Relaxed surfaces of Ti2SnO6 (P-31m)

Miller indices refer to the conventional cell with roughly a = 5.1 Å, c = 4.5 Å. A slab's termination, or an adsorbate's site, needn't be the most stable one. Unless it was free, the lattice is the bulk crystal's, which may come from another functional.

A (10-11) slab (24 O, 4 Sn and 8 Ti atoms), relaxed in r2SCAN:
36
Lattice="5.0123 0 0 2.5062 6.2156 0 0 0 26.4573" pbc="T T F"
O 3.48 1.072 7.373
O 4.022 3.725 7.696
Ti 4.787 2.171 8.147
O 0.798 0.177 8.185
O 1.588 2.702 8.539
Sn 2.521 4.557 8.712
Ti 2.417 0.851 8.777
O 5.778 5.385 9.348
O 4.085 1.805 9.78
O 3.392 4.383 10.511
O 1.679 0.735 10.78
Ti 4.996 5.327 11.206
O 5.896 3.482 11.404
Sn 5.018 1.62 11.645
O 6.666 5.944 11.901
Ti 2.482 4.167 12.185
O 3.289 2.43 12.495
O 4.17 4.981 12.904
O 0.842 1.387 13.553
O 1.723 3.938 13.963
Ti 2.531 2.201 14.273
O 3.359 0.424 14.557
Sn 5.007 4.748 14.812
O 4.129 2.887 15.053
Ti 5.028 1.041 15.251
O 3.333 5.633 15.677
O 1.621 1.985 15.946
O 5.94 4.563 16.677
O 4.247 0.983 17.109
Sn 2.491 1.811 17.745
Ti 2.595 5.517 17.68
O 3.424 3.666 17.918
Ti 5.238 4.198 18.31
O 4.215 6.191 18.272
O 6.003 2.643 18.761
O 6.545 5.296 19.085

A (10-12) slab (36 O, 6 Sn and 12 Ti atoms), relaxed in r2SCAN:
54
Lattice="5.0123 0 0 0 9.7551 0 0 0 26.4639" pbc="T T F"
O 2.924 9.696 7.145
O 2.257 3.372 7.429
Ti 2.696 1.595 7.942
O 0.958 7.805 7.968
O 3.391 6.707 8.394
Ti 2.49 8.573 8.518
O 4.269 1.815 8.636
Sn 2.485 4.951 8.553
O 1.737 0.58 9.205
O 0.673 5.334 9.254
Ti 0.08 7.291 9.496
O 4.155 8.918 9.716
O 3.387 4.029 10.074
Sn 0.02 0.987 10.287
O 1.645 7.677 10.431
O 0.904 2.886 10.65
Ti 4.994 4.648 11.003
O 4.198 6.365 11.128
O 3.302 1.554 11.351
Ti 2.475 3.305 11.656
O 1.654 5.07 11.857
O 0.868 0.216 11.989
Sn 2.51 6.957 12.158
O 4.18 3.823 12.54
O 3.378 8.791 12.57
Ti 2.511 0.725 12.877
O 1.721 2.499 13.219
O 0.785 7.45 13.245
Ti 5.007 9.224 13.586
O 4.141 1.158 13.894
O 3.338 6.127 13.924
Sn 5.009 2.993 14.306
O 1.638 9.734 14.475
O 0.852 4.88 14.606
Ti 0.031 6.644 14.808
O 4.216 8.395 15.113
O 3.321 3.585 15.336
Ti 2.525 5.301 15.46
O 1.602 7.064 15.814
O 0.861 2.272 16.033
Sn 2.487 8.963 16.177
O 4.132 5.921 16.389
O 3.364 1.031 16.748
Ti 2.426 2.658 16.968
O 1.833 4.615 17.21
O 0.769 9.369 17.259
O 3.25 8.134 17.828
Ti 0.016 1.376 17.946
Sn 0.021 4.999 17.911
O 4.127 3.243 18.07
O 1.548 2.144 18.496
Ti 4.823 8.355 18.522
O 0.249 6.578 19.035
O 4.595 0.254 19.319

A (21-31) slab (42 O, 7 Sn and 14 Ti atoms), relaxed in r2SCAN:
63
Lattice="6.7018 0 0 2.67 9.3826 0 0 0 26.1069" pbc="T T F"
O 8.566 9.304 7.346
O 7.179 6.732 7.693
O 5.356 4.545 8.132
O 2.513 4.968 8.329
Ti 6.674 1.103 8.489
Ti 7.656 8.192 8.54
Sn 7.252 4.901 8.58
O 7.403 2.817 8.807
O 3.436 2.517 8.972
O 1.438 0.261 9.214
Ti 3.929 4.312 9.205
O 5.418 0.76 9.674
O 2.207 7.542 9.741
O 6.266 8.037 9.943
Ti 2.153 2.257 10.155
Sn 4.223 7.854 10.176
O 4.383 5.871 10.443
O 7.06 5.488 10.504
O 5.187 3.387 10.833
O 2.44 3.8 11.046
Ti 7.467 7.223 11.319
O 3.207 1.187 11.415
Sn 5.267 1.45 11.587
O 0.631 1.661 11.564
Ti 5.591 4.93 11.681
O 4.062 8.463 12.05
O 8.056 8.831 12.128
O 2.17 6.394 12.391
O 6.147 6.799 12.549
Ti 1.847 0.879 12.72
O 6.9 4.199 12.962
Sn 2.272 4.425 13.053
O 4.347 4.65 13.145
Ti 2.698 7.97 13.387
O 5.099 2.05 13.558
O 2.375 2.455 13.716
O 3.19 0.018 13.979
O 0.483 0.386 14.057
Ti 5.656 3.919 14.426
O 3.913 7.188 14.542
Sn 5.979 7.399 14.52
O 8.04 7.663 14.692
Ti 3.779 1.626 14.787
O 2.104 5.049 15.061
O 6.06 5.462 15.274
O 4.186 3.361 15.603
O 6.863 2.978 15.664
Sn 0.321 0.995 15.931
Ti 2.392 6.593 15.952
O 4.981 0.812 16.164
O 2.337 1.307 16.366
O 5.828 8.089 16.433
Ti 7.317 4.537 16.902
O 3.106 8.588 16.893
O 7.81 6.333 17.135
O 3.843 6.032 17.3
Sn 3.994 3.948 17.526
Ti 3.59 0.657 17.567
Ti 4.572 7.747 17.618
O 2.032 3.881 17.777
O 5.89 4.304 17.975
O 4.067 2.117 18.414
O 5.35 8.928 18.761

A (11-22) slab (42 O, 7 Sn and 14 Ti atoms), relaxed in r2SCAN:
63
Lattice="6.7018 0 0 0 8.6816 0 0 0 27.2912" pbc="T T F"
O 1.673 0 7.474
O 3.86 1.388 8.265
O 3.86 7.294 8.265
Ti 2.119 1.349 8.632
Ti 2.119 7.332 8.632
Sn 5.254 0 8.789
O 6.648 1.497 8.873
O 6.648 7.185 8.873
O 6.339 4.341 9.027
O 1.943 2.971 9.735
O 1.943 5.71 9.735
O 2.101 0 9.962
Ti 6.664 2.941 10.125
Ti 6.664 5.741 10.125
Sn 3.291 4.341 10.472
O 4.712 2.845 10.59
O 4.712 5.836 10.59
O 4.698 0 10.732
O 0.061 1.482 11.622
O 0.105 4.341 11.565
O 0.061 7.2 11.622
Sn 1.483 0 11.998
Ti 4.911 1.467 11.981
Ti 4.911 7.215 11.981
O 2.891 1.504 12.274
O 2.891 7.177 12.274
O 2.783 4.341 12.384
O 4.941 0 13.285
O 4.883 2.854 13.327
O 4.883 5.828 13.327
Ti 2.953 2.834 13.646
Sn 6.304 4.341 13.646
Ti 2.953 5.847 13.646
O 0.965 0 14.006
O 1.024 2.854 13.964
O 1.024 5.828 13.964
O 3.123 4.341 14.907
O 3.015 1.504 15.017
O 3.015 7.177 15.017
Sn 4.423 0 15.294
Ti 0.996 1.467 15.31
Ti 0.996 7.215 15.31
O 5.845 1.482 15.67
O 5.801 4.341 15.727
O 5.845 7.2 15.67
O 1.208 0 16.56
O 1.194 2.845 16.701
O 1.194 5.836 16.701
Sn 2.615 4.341 16.819
Ti 5.944 2.941 17.166
Ti 5.944 5.741 17.166
O 3.805 0 17.329
O 3.963 2.971 17.557
O 3.963 5.71 17.557
O 6.269 4.341 18.264
O 5.96 1.497 18.418
O 5.96 7.185 18.418
Sn 0.652 0 18.502
Ti 3.787 1.349 18.659
Ti 3.787 7.332 18.659
O 2.046 1.388 19.026
O 2.046 7.294 19.026
O 4.233 0 19.817
